Relaxed structures: Si0.28125Ge0.71875/Si0.40625Ge0.59375 on Si0.5Ge0.5(001)

Each layer is strained to the substrate's lattice, and an alloy is one quasirandom cell.

A superlattice of the two layers (Ge62Si34), relaxed in r2SCAN:
96
Lattice="7.8362 0 0 0 7.8362 0 0 0 33.5272" pbc="T T T"
Si 0 0.01 0.728
Ge 0.005 3.91 0.679
Si 3.913 3.94 0.673
Ge 3.917 7.813 0.737
Si 1.929 0.023 2.092
Ge 1.986 3.893 2.089
Ge 5.85 3.927 2.073
Si 5.906 7.829 2.078
Si 1.96 1.933 3.465
Ge 5.876 1.929 3.468
Ge 1.93 5.904 3.482
Ge 5.907 5.909 3.497
Ge 3.887 1.942 4.878
Ge 0.03 1.95 4.876
Si 0.007 5.885 4.894
Ge 3.912 5.892 4.892
Ge 0.005 3.946 6.277
Ge 3.913 3.919 6.303
Ge 0.032 7.807 6.313
Ge 3.886 7.833 6.337
Ge 1.95 3.932 7.731
Ge 5.887 3.929 7.724
Si 1.958 7.823 7.732
Ge 5.878 7.825 7.725
Ge 1.955 1.929 9.112
Ge 5.882 1.955 9.136
Ge 1.959 5.909 9.165
Ge 5.877 5.881 9.19
Ge 0.006 1.92 10.56
Ge 3.913 1.975 10.556
Si 0.009 5.913 10.562
Si 3.909 5.864 10.561
Ge 0.01 3.943 11.913
Si 3.908 3.946 11.919
Si 0.005 7.811 11.962
Ge 3.914 7.808 11.964
Si 1.934 0.009 13.331
Ge 1.982 3.906 13.338
Ge 5.854 3.932 13.309
Si 5.903 7.823 13.305
Si 1.96 1.928 14.692
Ge 5.876 1.924 14.693
Ge 1.934 5.907 14.742
Ge 5.903 5.913 14.736
Ge 0.03 1.927 16.101
Ge 3.888 1.939 16.113
Si 7.834 5.906 16.138
Ge 3.921 5.895 16.156
Si 3.896 0.01 17.534
Si 3.918 3.907 17.487
Ge 7.834 3.937 17.488
Si 0.022 7.817 17.512
Ge 5.881 0.023 18.888
Ge 1.988 3.923 18.884
Ge 5.846 3.893 18.902
Si 1.956 7.832 18.863
Ge 1.959 1.924 20.272
Si 5.877 1.954 20.296
Ge 1.99 5.914 20.291
Ge 5.848 5.88 20.324
Ge 3.941 1.946 21.685
Ge 7.812 1.951 21.693
Ge 0.014 5.884 21.716
Si 3.906 5.888 21.71
Ge 0.028 3.913 23.133
Ge 3.891 3.939 23.091
Ge 3.921 7.813 23.12
Ge 7.832 0.004 23.162
Si 1.976 0.024 24.514
Si 1.974 3.892 24.518
Ge 5.864 3.949 24.526
Si 5.859 7.808 24.521
Ge 5.843 1.926 25.897
Si 1.995 1.955 25.869
Ge 1.99 5.88 25.873
Si 5.846 5.911 25.903
Ge 0.036 1.925 27.259
Si 3.886 1.954 27.279
Si 3.937 5.885 27.282
Ge 7.814 5.913 27.264
Si 3.892 0.003 28.622
Si 3.922 3.917 28.604
Si 0.026 0 28.677
Ge 7.831 3.92 28.652
Ge 5.86 0.028 30.013
Ge 1.998 3.929 30.02
Ge 5.837 3.891 30.047
Si 1.977 7.829 29.997
Ge 1.972 1.925 31.401
Si 5.862 1.947 31.432
Ge 2 5.916 31.43
Ge 5.838 5.889 31.453
Ge 7.813 1.923 32.806
Ge 3.939 1.963 32.838
Ge 0.009 5.918 32.838
Si 3.91 5.873 32.862
